Relaxed surfaces of Mg2RhNiAs2 (Pmn21)

Miller indices refer to the conventional cell with roughly a = 3.9 Å, b = 6.5 Å, c = 7.3 Å. A slab's termination, or an adsorbate's site, needn't be the most stable one. Unless it was free, the lattice is the bulk crystal's, which may come from another functional.

A (112) slab (20 As, 20 Mg, 10 Ni and 10 Rh atoms), relaxed in r2SCAN with the first 18 atoms held:
60
Lattice="7.653 0 0 -3.3661 9.9234 0 0 0 25.6481" pbc="T T F"
As 4.189 1.09 10.869
As 3.725 8.393 10.862
Ni 2.231 6.48 11.042
Rh -0.539 6.659 12.128
As 0.713 2.154 12.193
As 5.758 4.647 12.332
Mg 3.009 3.826 12.475
Mg 1.429 8.743 12.521
Ni -3.303 9.799 12.753
Rh 2.833 0.968 12.888
Mg 5.742 1.969 13.056
Mg 4.205 6.867 13.121
As 1.582 6.013 13.341
As -1.32 8.633 13.348
Ni 0.087 4.1 13.52
Rh 4.971 4.279 14.606
As 2.856 9.697 14.671
As 3.615 2.267 14.811
As 2.31 9.295 7.203
As 5.016 6.928 7.266
Rh 7.009 1.363 7.528
Mg -0.405 8.476 7.562
Mg 1.216 3.566 7.691
Mg 2.283 6.621 7.93
Ni 4.408 4.864 8.116
Rh -0.603 5.722 8.077
Mg 4.24 1.518 8.187
As 6.206 3.45 8.211
As 1.608 0.868 8.303
Ni 4.305 8.858 8.495
Rh 1.644 9.008 9.646
As 2.815 4.511 9.747
As 0.29 7.022 9.849
Mg 6.935 1.198 10.094
Mg 5.157 6.294 10.05
Ni 2.217 2.243 10.271
Rh 4.963 3.336 10.388
Mg 0.117 4.307 10.511
Mg -1.31 9.281 10.61
Mg 0.887 1.395 15.021
Mg -0.641 6.39 15.016
Ni 2.234 7.435 15.203
Rh -2.685 8.5 15.348
Mg 0.187 9.507 15.496
Mg 2.107 4.416 15.615
As -0.58 3.651 15.799
As 4.234 6.251 15.787
Ni 5.589 1.768 15.963
Rh 2.881 1.899 17.127
As 0.807 7.315 17.248
Mg 4.801 3.975 17.547
Ni 0.259 5.089 17.46
Mg 3.068 8.967 17.468
As -1.948 9.772 17.499
Rh 2.869 6.067 17.663
Mg -1.908 7.082 17.947
Mg 0.036 2.168 18.02
Ni 0.295 9.412 17.998
As 5.128 1.274 18.288
As 2.059 3.892 18.385
